Relaxed structures from a DFT study of C on Si's site near the interface of nitrided SiO2 on 4H-SiC(11-20)

They can include metastable forms and reference structures, such as a clean host or a free molecule. Learned potentials proposed many of the starting structures, and made any amorphous part.

A periodic cell (C69H4N12O60Si106, charge +2), relaxed in r2SCAN:
251
Lattice="10.6618 0 0 0 10.0772 0 0.2082 1.0451 27.3764" pbc="T T T"
Si 2.62 0.179 0.592
C 2.707 2.142 0.566
Si 0.933 2.893 0.633
Si 8.002 0.416 0.716
Si 9.93 5.405 0.673
Si 6.176 7.831 0.711
C 6.285 9.705 0.706
Si 6.247 2.868 0.774
Si 4.561 5.304 0.775
Si 0.927 7.852 0.804
N 7.831 2.167 0.92
N 6.185 4.62 0.911
N 0.854 4.656 0.879
N 4.603 7.051 0.934
N 9.998 7.15 0.919
N 0.994 9.613 0.872
C 0.024 2.143 2.145
C 8.917 4.683 2.132
C 3.601 9.671 2.14
Si 0.059 0.252 2.173
Si 5.361 0.275 2.2
Si 3.562 2.755 2.193
Si 8.892 2.794 2.173
C 3.564 4.65 2.233
Si 1.801 5.287 2.219
Si 7.144 5.304 2.196
C 7.18 7.188 2.169
Si 3.63 7.767 2.23
Si 8.96 7.817 2.184
C 8.943 9.717 2.163
C 5.331 2.159 2.252
C 1.856 7.163 2.288
Si 2.707 0.227 3.712
Si 8.059 0.262 3.734
C 2.679 2.125 3.731
Si 0.902 2.756 3.729
Si 9.804 5.301 3.72
C 0.922 9.696 3.749
C 6.271 9.702 3.738
C 8.05 2.166 3.761
Si 6.252 2.782 3.761
C 0.918 4.657 3.777
C 6.269 4.675 3.771
Si 4.471 5.286 3.766
C 4.485 7.184 3.804
C 9.813 7.197 3.754
Si 0.932 7.814 3.817
Si 6.29 7.811 3.753
Si 5.383 0.252 5.276
C 0.046 2.106 5.296
C 5.362 2.146 5.295
Si 3.572 2.756 5.274
Si 8.933 2.768 5.293
C 3.579 4.656 5.303
C 8.945 4.668 5.288
Si 1.794 5.311 5.317
Si 7.162 5.295 5.289
C 7.202 7.184 5.297
Si 3.579 7.814 5.332
Si 8.993 7.821 5.306
C 3.602 9.691 5.269
C 8.934 9.697 5.281
Si 0.061 10.275 5.302
C 1.733 7.243 5.465
C 2.694 2.103 6.824
C 8.039 2.143 6.832
Si 0.931 2.746 6.813
Si 6.257 2.772 6.819
C 0.938 4.62 6.826
C 6.272 4.656 6.827
Si 4.49 5.288 6.819
Si 9.868 5.315 6.811
C 4.511 7.18 6.829
C 10.038 7.244 6.82
C 0.951 7.815 6.843
Si 6.29 7.811 6.818
C 0.945 9.48 6.829
C 6.273 9.696 6.812
Si 2.705 10.276 6.821
Si 8.052 10.329 6.821
C 1.74 7.244 8.174
C 10.723 2.102 8.346
C 8.957 4.658 8.346
Si 1.809 5.31 8.317
Si 7.174 5.285 8.347
C 7.21 7.176 8.324
Si 3.587 7.815 8.335
Si 8.998 7.809 8.346
C 5.375 2.145 8.354
Si 3.589 2.761 8.357
Si 8.943 2.76 8.355
C 3.595 4.661 8.351
C 3.613 9.691 8.357
C 8.949 9.687 8.353
Si 0.072 10.275 8.365
Si 5.389 10.33 8.352
Si 0.955 7.806 9.849
C 2.722 2.135 9.911
C 8.053 2.14 9.901
Si 0.942 2.752 9.889
Si 6.27 2.77 9.883
C 0.951 4.651 9.873
C 6.283 4.657 9.885
Si 4.499 5.282 9.882
Si 9.832 5.278 9.893
C 4.498 7.178 9.869
C 9.85 7.171 9.88
Si 6.299 7.803 9.868
C 0.957 9.684 9.916
C 6.288 9.689 9.868
Si 2.734 10.32 9.915
Si 8.065 10.325 9.904
C 5.399 2.147 11.415
C 10.722 2.131 11.431
C 8.94 4.642 11.436
C 3.637 4.656 11.422
Si 1.848 5.263 11.412
Si 7.16 5.284 11.431
C 1.868 7.169 11.36
C 7.185 7.18 11.396
Si 3.649 7.8 11.44
Si 8.975 7.802 11.426
C 3.626 9.694 11.448
C 8.957 9.69 11.43
Si 5.414 10.326 11.417
Si 8.934 2.749 11.458
Si 3.606 2.766 11.456
Si 10.734 10.313 11.482
C 9.905 7.169 12.938
C 6.312 9.689 12.942
C 2.69 2.146 13.032
C 8.042 2.126 13.033
Si 0.913 2.721 13.008
Si 6.269 2.771 12.979
C 0.951 4.626 12.96
C 6.286 4.659 13.005
Si 4.499 5.288 12.992
Si 9.86 5.279 12.956
C 4.57 7.171 12.998
Si 1.013 7.79 12.95
Si 6.337 7.797 12.973
Si 2.727 10.34 13.012
Si 8.085 10.303 13.018
C 0.969 9.675 13.062
N 5.245 2.138 14.248
N 2.038 7.102 14.194
N 10.599 2.001 14.313
N 3.511 4.624 14.296
N 7.347 7.133 14.257
N 9.038 9.574 14.331
Si 1.903 5.369 14.403
Si 8.955 7.812 14.442
Si 5.372 10.454 14.381
Si 9.017 2.766 14.54
Si 3.664 2.873 14.48
C 9.02 4.667 14.54
Si 7.257 5.372 14.469
Si 3.609 7.821 14.478
C 3.671 9.686 14.478
Si 10.628 10.328 14.579
H 3.171 10.035 15.393
O 6.388 10.097 15.568
O 0.94 5.158 15.713
O 9.673 7.109 15.734
H 8.431 2.252 15.795
O 6.466 4.921 15.795
Si 10.002 5.497 15.927
O 4.189 7.303 15.892
O 3.155 2.516 15.991
O 0.466 9.88 16.075
O 4.161 4.668 17.11
Si 5.744 5.036 17.229
Si 6.41 10.005 17.163
Si 3.339 3.311 17.425
O 9.548 5.051 17.404
Si 4.642 7.584 17.427
O 5.137 9.113 17.59
O 7.787 9.325 17.587
O 6.411 1.411 17.743
O 5.85 6.557 17.747
Si 0.546 9.959 17.727
O 0.394 1.436 18.099
O 1.9 3.563 18.078
O 6.417 3.985 18.239
O 1.972 9.427 18.266
O 3.425 7.321 18.447
O 4.228 2.493 18.509
O 10.089 9.127 18.562
Si 5.839 2.551 18.712
Si 0.937 2.645 19.01
Si 9.869 5.009 18.997
Si 8.537 9.266 19.017
O 0.433 6.025 19.319
Si 2.754 8.489 19.344
O 10.308 3.517 19.431
O 7.889 8.006 19.788
O 8.608 5.477 19.905
O 8.277 10.574 19.945
O 3.966 9.278 20.06
O 6.318 2.306 20.214
O 1.791 2.127 20.274
O 1.788 7.893 20.496
Si 0.66 6.773 20.745
Si 8.427 6.851 20.771
Si 7.215 1.186 20.967
O 9.897 7.386 21.231
Si 4.568 9.769 21.474
O 6.155 10.128 21.459
Si 2.347 1.809 21.744
O 3.754 1.038 21.811
O 1.036 5.699 21.905
O 7.457 6.622 22.035
O 8.053 1.951 22.128
O 1.194 0.928 22.483
O 2.629 3.146 22.62
O 9.667 4.116 22.643
O 4.289 8.597 22.555
O 6.987 4.213 22.941
Si 8.313 3.275 23.035
Si 10.834 5.146 23.162
Si 6.827 5.791 23.289
O 5.294 6.308 23.564
Si 4.931 7.883 23.847
O 10.181 6.361 23.982
O 6.382 8.536 24.073
Si 1.016 10.822 24.077
Si 2.299 3.374 24.184
O 1.181 4.519 24.253
O 10.123 10.723 24.439
O 8.569 2.793 24.573
O 1.864 9.554 24.577
O 7.679 5.982 24.67
O 1.656 2.035 24.828
O 3.583 3.748 25.085
Si 9.086 6.657 25.105
O 8.879 8.259 25.068
O 7.55 10.526 25.055
Si 8.886 1.341 25.19
O 4.005 8.218 25.157
Si 7.424 8.934 25.206
Si 2.845 9.159 25.789
Si 4.024 4.005 26.604
O 9.519 6.129 26.587
O 6.896 8.396 26.641
O 3.386 10.491 26.63
O 9.17 1.342 26.787
O 5.576 3.488 26.834
H 0.385 3.635 26.783
O 4.084 5.632 26.855
O 1.922 8.357 26.867
H 5.957 11.092 27.188

A periodic cell (C69H4N12O60Si106, charge +1, net moment 1 μB), relaxed in HSE06:
251
Lattice="10.6618 0 0 0 10.0772 0 0.2082 1.0451 27.3764" pbc="T T T"
Si 2.636 0.176 0.616
C 2.723 2.136 0.589
Si 8.017 0.409 0.736
Si 0.954 2.893 0.666
Si 9.953 5.392 0.7
Si 6.196 7.819 0.73
C 6.306 9.693 0.722
Si 6.262 2.857 0.8
Si 4.585 5.287 0.804
Si 0.948 7.845 0.831
N 7.846 2.155 0.938
N 6.206 4.607 0.925
N 0.876 4.652 0.899
N 10.025 7.138 0.937
N 1.014 9.606 0.89
N 4.626 7.037 0.952
C 8.932 4.672 2.145
C 3.623 9.662 2.149
Si 0.076 0.248 2.187
Si 5.381 0.267 2.211
C 0.042 2.139 2.163
Si 3.581 2.747 2.213
Si 8.908 2.781 2.193
C 3.577 4.643 2.246
Si 1.816 5.277 2.245
Si 7.161 5.285 2.215
C 7.205 7.173 2.175
Si 3.644 7.758 2.236
Si 8.986 7.802 2.198
C 8.968 9.703 2.171
C 5.344 2.147 2.263
C 1.875 7.157 2.313
Si 2.727 0.226 3.714
Si 8.076 0.247 3.737
C 2.693 2.122 3.742
Si 9.817 5.28 3.742
Si 6.293 7.8 3.742
C 6.292 9.69 3.741
C 8.06 2.143 3.763
Si 0.92 2.75 3.753
Si 6.269 2.768 3.77
C 0.936 4.667 3.798
C 6.276 4.661 3.773
Si 4.486 5.271 3.777
C 4.497 7.173 3.798
C 9.835 7.183 3.775
Si 0.945 7.822 3.83
C 0.948 9.693 3.752
Si 5.411 0.25 5.275
C 0.057 2.085 5.303
C 5.375 2.142 5.297
Si 8.938 2.732 5.297
Si 3.592 2.755 5.28
C 8.933 4.621 5.272
C 3.587 4.658 5.311
Si 1.81 5.302 5.349
Si 7.163 5.271 5.295
C 7.164 7.168 5.277
Si 3.652 7.824 5.323
Si 8.933 7.801 5.274
C 3.629 9.694 5.269
C 8.954 9.678 5.287
Si 0.082 10.252 5.294
C 1.768 7.279 5.516
C 2.702 2.117 6.823
C 8.042 2.123 6.831
Si 0.931 2.738 6.82
Si 6.269 2.76 6.826
C 0.915 4.629 6.827
C 6.275 4.647 6.829
Si 9.801 5.238 6.819
Si 4.505 5.277 6.829
C 9.64 7.091 6.824
C 4.52 7.176 6.833
Si 6.297 7.799 6.815
C 1.364 7.946 6.826
C 1.008 9.443 6.831
C 6.283 9.686 6.815
Si 2.767 10.307 6.816
Si 8.061 10.313 6.82
C 1.766 7.28 8.133
C 10.723 2.082 8.337
C 3.59 4.665 8.347
Si 1.814 5.306 8.302
C 7.162 7.164 8.349
Si 3.647 7.827 8.341
C 5.374 2.144 8.351
Si 8.937 2.728 8.367
Si 3.597 2.763 8.365
C 8.933 4.615 8.362
Si 7.164 5.268 8.362
Si 8.932 7.798 8.373
C 3.625 9.697 8.358
C 8.955 9.676 8.352
Si 0.082 10.251 8.369
Si 5.404 10.331 8.351
Si 0.946 7.821 9.824
C 2.714 2.139 9.904
C 8.04 2.127 9.902
Si 0.937 2.751 9.878
Si 6.265 2.763 9.887
C 0.943 4.664 9.854
C 6.265 4.651 9.888
Si 4.491 5.277 9.886
Si 9.822 5.27 9.886
C 4.489 7.176 9.88
C 9.846 7.167 9.868
Si 6.28 7.802 9.876
C 0.958 9.689 9.92
C 6.285 9.688 9.871
Si 2.732 10.324 9.909
Si 8.063 10.316 9.897
C 1.853 7.174 11.334
C 5.382 2.148 11.409
C 10.706 2.137 11.413
C 8.922 4.641 11.426
C 3.617 4.658 11.415
Si 1.834 5.268 11.398
Si 7.149 5.285 11.426
C 7.178 7.182 11.392
Si 3.63 7.803 11.432
Si 8.968 7.8 11.409
C 3.619 9.698 11.439
C 8.948 9.691 11.426
Si 5.406 10.326 11.408
Si 8.919 2.747 11.451
Si 3.595 2.767 11.451
Si 10.72 10.316 11.469
C 0.93 4.627 12.937
Si 9.844 5.284 12.938
C 9.894 7.17 12.923
Si 0.996 7.792 12.916
C 6.301 9.693 12.937
C 2.667 2.147 13.02
C 8.022 2.128 13.022
Si 0.892 2.723 12.986
Si 6.252 2.771 12.967
C 6.267 4.662 12.997
Si 4.482 5.29 12.977
C 4.558 7.174 12.985
Si 6.326 7.799 12.956
Si 2.71 10.341 12.989
Si 8.077 10.301 12.999
C 0.956 9.679 13.052
N 5.22 2.142 14.231
N 2.022 7.103 14.16
N 7.335 7.137 14.239
N 10.576 2.002 14.289
N 3.488 4.627 14.278
N 9.021 9.578 14.322
Si 1.883 5.375 14.368
Si 7.247 5.382 14.447
Si 3.587 7.825 14.449
Si 8.945 7.818 14.407
Si 5.351 10.458 14.358
Si 8.999 2.769 14.516
Si 3.643 2.877 14.456
C 9.004 4.672 14.523
C 3.653 9.689 14.456
Si 10.605 10.33 14.553
H 3.145 10.04 15.364
O 6.347 10.119 15.568
O 0.924 5.171 15.684
O 9.654 7.116 15.709
H 8.425 2.272 15.783
O 6.46 4.941 15.782
Si 9.989 5.511 15.895
O 4.146 7.318 15.88
O 3.145 2.53 15.978
O 0.446 9.911 16.067
O 4.151 4.678 17.094
Si 5.729 5.052 17.204
Si 6.371 10.014 17.155
Si 3.332 3.323 17.402
O 9.558 5.081 17.388
Si 4.61 7.593 17.405
O 5.1 9.121 17.581
O 7.735 9.324 17.601
O 5.82 6.571 17.728
Si 0.529 9.973 17.71
O 6.393 1.412 17.754
O 0.411 1.442 18.117
O 1.902 3.571 18.077
O 6.402 4.001 18.217
O 1.937 9.412 18.27
O 3.408 7.325 18.442
O 4.219 2.512 18.492
O 10.054 9.161 18.54
Si 5.826 2.571 18.696
Si 0.938 2.664 19.011
Si 9.87 5.027 18.974
Si 8.511 9.289 19.01
O 0.438 6.026 19.326
Si 2.735 8.487 19.34
O 10.301 3.534 19.407
O 7.895 8.03 19.807
O 8.612 5.501 19.882
O 8.256 10.597 19.939
O 3.943 9.277 20.061
O 6.307 2.341 20.201
O 1.773 2.175 20.3
O 1.786 7.885 20.503
Si 0.659 6.767 20.751
Si 8.432 6.86 20.766
Si 7.197 1.218 20.953
O 9.9 7.382 21.236
O 6.134 10.162 21.44
Si 4.556 9.779 21.463
O 3.735 1.04 21.8
Si 2.341 1.829 21.756
O 1.031 5.699 21.915
O 7.465 6.618 22.028
O 8.035 1.978 22.115
O 1.195 0.949 22.501
O 2.655 3.149 22.645
O 4.306 8.611 22.553
O 9.665 4.123 22.666
Si 8.307 3.282 23.042
O 6.989 4.228 22.957
Si 10.837 5.149 23.178
Si 6.839 5.808 23.295
O 5.308 6.328 23.564
Si 4.938 7.901 23.85
O 10.194 6.362 24.005
O 6.391 8.544 24.081
Si 1.02 10.836 24.093
Si 2.315 3.381 24.205
O 1.193 4.521 24.253
O 10.128 10.737 24.45
O 8.558 2.783 24.57
O 1.864 9.569 24.598
O 7.696 5.997 24.67
O 1.661 2.047 24.838
O 3.589 3.751 25.114
Si 9.101 6.662 25.128
O 4.004 8.239 25.147
O 8.886 8.26 25.081
O 7.559 10.521 25.061
Si 8.887 1.342 25.203
Si 7.431 8.932 25.221
Si 2.85 9.171 25.806
Si 4.041 3.999 26.635
O 9.539 6.137 26.603
O 6.9 8.398 26.648
O 3.394 10.498 26.642
O 9.17 1.346 26.793
H 0.414 3.636 26.812
O 5.59 3.479 26.855
O 4.109 5.623 26.878
O 1.942 8.365 26.885
H 5.977 11.082 27.205

A periodic cell (C69H4N12O60Si106), relaxed in HSE06:
251
Lattice="10.6618 0 0 0 10.0772 0 0.2082 1.0451 27.3764" pbc="T T T"
Si 2.636 0.17 0.633
C 2.723 2.131 0.596
Si 0.952 2.887 0.676
Si 9.956 5.391 0.71
Si 6.196 7.817 0.747
C 6.303 9.691 0.731
Si 8.014 0.408 0.751
Si 6.262 2.855 0.814
Si 4.587 5.284 0.818
Si 0.95 7.84 0.839
N 7.847 2.154 0.943
N 0.878 4.648 0.895
N 6.209 4.605 0.932
N 10.023 7.136 0.939
N 1.012 9.601 0.894
N 4.627 7.035 0.955
C 8.934 4.67 2.147
Si 0.076 0.24 2.202
Si 5.378 0.262 2.228
C 0.04 2.131 2.163
Si 3.582 2.743 2.229
Si 8.91 2.78 2.203
Si 1.819 5.27 2.249
Si 7.163 5.285 2.226
C 7.205 7.172 2.185
Si 8.983 7.801 2.21
C 3.622 9.656 2.157
C 8.964 9.703 2.177
C 5.345 2.145 2.273
C 3.581 4.638 2.253
C 1.882 7.15 2.304
Si 3.652 7.75 2.255
Si 2.718 0.215 3.731
C 2.69 2.113 3.745
Si 9.824 5.287 3.744
Si 8.072 0.249 3.752
C 8.064 2.154 3.773
Si 0.918 2.745 3.755
Si 6.27 2.77 3.784
C 0.934 4.649 3.788
C 6.285 4.664 3.784
Si 4.491 5.272 3.792
C 4.504 7.172 3.819
C 9.834 7.185 3.767
Si 0.948 7.8 3.834
Si 6.306 7.797 3.772
C 0.939 9.685 3.761
C 6.289 9.69 3.751
Si 5.391 0.24 5.285
C 0.054 2.096 5.302
C 5.371 2.137 5.301
Si 3.585 2.745 5.291
Si 8.947 2.757 5.309
C 3.588 4.647 5.31
C 8.954 4.658 5.294
Si 1.808 5.301 5.334
Si 7.178 5.282 5.308
C 7.218 7.175 5.307
Si 3.586 7.802 5.342
Si 9.006 7.806 5.315
C 3.617 9.682 5.276
C 8.946 9.686 5.287
Si 0.069 10.263 5.313
C 1.74 7.24 5.483
C 2.696 2.094 6.824
C 8.042 2.134 6.832
Si 0.939 2.737 6.821
Si 6.266 2.761 6.827
C 0.942 4.612 6.827
C 6.276 4.648 6.83
Si 4.5 5.279 6.83
Si 9.877 5.309 6.819
C 4.521 7.173 6.833
C 10.053 7.241 6.824
C 0.957 7.795 6.826
Si 6.295 7.8 6.816
C 0.951 9.466 6.831
C 6.28 9.688 6.816
Si 2.702 10.262 6.817
Si 8.056 10.318 6.821
C 1.738 7.241 8.167
C 5.37 2.139 8.35
C 10.719 2.094 8.339
C 3.591 4.654 8.349
C 8.955 4.653 8.342
Si 1.811 5.306 8.317
Si 7.179 5.28 8.349
C 7.215 7.171 8.321
Si 3.58 7.804 8.321
Si 9.005 7.802 8.332
Si 5.385 10.321 8.342
Si 3.59 2.753 8.356
Si 8.946 2.752 8.355
C 3.613 9.685 8.354
C 8.947 9.683 8.354
Si 0.069 10.261 8.35
Si 0.948 7.799 9.819
Si 6.293 7.799 9.848
C 2.71 2.13 9.902
C 8.043 2.137 9.893
Si 0.934 2.746 9.877
Si 6.266 2.764 9.875
C 0.94 4.647 9.864
C 6.274 4.654 9.879
Si 4.496 5.278 9.874
Si 9.828 5.277 9.885
C 4.496 7.175 9.86
C 9.844 7.17 9.877
C 0.95 9.68 9.912
C 6.281 9.687 9.864
Si 2.723 10.312 9.894
Si 8.058 10.319 9.884
C 1.859 7.169 11.342
C 5.383 2.146 11.403
C 10.703 2.129 11.414
Si 8.92 2.746 11.441
Si 3.595 2.762 11.438
C 8.923 4.64 11.424
C 3.622 4.653 11.41
Si 1.837 5.263 11.392
Si 7.151 5.286 11.415
C 7.175 7.182 11.383
Si 3.637 7.796 11.413
Si 8.964 7.8 11.398
C 3.616 9.693 11.433
C 8.942 9.692 11.422
Si 5.402 10.321 11.394
Si 10.718 10.308 11.454
C 0.931 4.623 12.938
Si 9.846 5.283 12.928
C 9.895 7.169 12.919
Si 1 7.787 12.91
Si 6.324 7.796 12.942
C 6.299 9.692 12.931
C 2.666 2.143 13.015
C 8.02 2.126 13.017
Si 0.891 2.718 12.979
Si 6.251 2.769 12.956
C 6.267 4.659 12.991
Si 4.482 5.287 12.967
C 4.559 7.17 12.981
C 0.955 9.675 13.049
Si 2.709 10.335 12.976
Si 8.076 10.299 12.987
N 5.221 2.14 14.227
N 2.021 7.101 14.168
N 7.335 7.136 14.232
N 10.576 2.001 14.289
N 3.49 4.624 14.276
N 9.018 9.576 14.319
Si 5.349 10.456 14.345
Si 3.642 2.874 14.443
Si 1.883 5.372 14.363
Si 7.247 5.382 14.434
Si 3.588 7.821 14.438
Si 8.945 7.815 14.396
C 3.652 9.686 14.45
Si 8.998 2.766 14.506
C 9.004 4.67 14.518
Si 10.604 10.328 14.541
H 3.142 10.038 15.355
O 6.34 10.119 15.566
O 0.924 5.169 15.685
O 9.649 7.115 15.706
H 8.425 2.274 15.776
O 6.464 4.945 15.778
Si 9.988 5.51 15.883
O 4.147 7.322 15.879
O 3.146 2.53 15.973
O 0.441 9.915 16.067
O 4.152 4.681 17.094
Si 6.369 10.015 17.148
Si 5.731 5.055 17.194
Si 3.333 3.324 17.391
O 9.56 5.083 17.384
Si 4.611 7.595 17.399
O 5.103 9.121 17.589
O 7.734 9.328 17.599
O 5.819 6.571 17.729
Si 0.526 9.976 17.703
O 6.395 1.411 17.756
O 0.413 1.443 18.126
O 1.906 3.572 18.076
O 6.402 4.004 18.212
O 1.934 9.414 18.27
O 3.411 7.329 18.443
O 4.219 2.513 18.486
O 10.054 9.167 18.542
Si 5.825 2.574 18.689
Si 0.943 2.669 19.012
Si 9.873 5.032 18.966
Si 8.509 9.294 19.007
O 0.44 6.032 19.323
Si 2.736 8.491 19.337
O 10.306 3.541 19.406
O 7.894 8.036 19.807
O 8.616 5.507 19.88
O 8.254 10.601 19.938
O 3.939 9.284 20.063
O 6.304 2.346 20.197
O 1.777 2.188 20.305
O 1.788 7.887 20.503
Si 0.659 6.771 20.749
Si 8.433 6.865 20.764
Si 7.194 1.225 20.95
O 9.901 7.389 21.232
O 6.132 10.169 21.438
Si 4.553 9.783 21.465
O 3.732 1.044 21.804
Si 2.341 1.838 21.764
O 1.027 5.702 21.914
O 7.467 6.621 22.026
O 8.034 1.985 22.11
O 1.191 0.96 22.504
O 4.311 8.613 22.552
O 2.661 3.155 22.654
O 9.667 4.125 22.669
Si 8.308 3.286 23.046
O 6.991 4.234 22.955
Si 10.836 5.155 23.181
Si 6.842 5.814 23.298
O 5.309 6.332 23.56
Si 4.937 7.905 23.856
O 10.19 6.368 24.002
O 6.391 8.544 24.088
Si 1.019 10.844 24.099
Si 2.319 3.389 24.216
O 1.198 4.532 24.252
O 10.126 10.744 24.452
O 8.556 2.784 24.57
O 1.871 9.579 24.591
O 7.699 5.999 24.67
O 1.655 2.057 24.84
O 3.592 3.755 25.124
Si 9.103 6.666 25.137
O 3.997 8.241 25.144
O 8.883 8.264 25.08
O 7.557 10.523 25.051
Si 8.883 1.343 25.212
Si 7.428 8.936 25.232
Si 2.845 9.176 25.813
O 9.544 6.138 26.604
O 3.391 10.499 26.644
Si 4.041 3.998 26.653
O 6.901 8.404 26.656
O 9.16 1.343 26.797
H 0.42 3.63 26.815
O 5.592 3.479 26.862
O 4.113 5.622 26.884
O 1.926 8.367 26.873
H 5.971 11.081 27.218
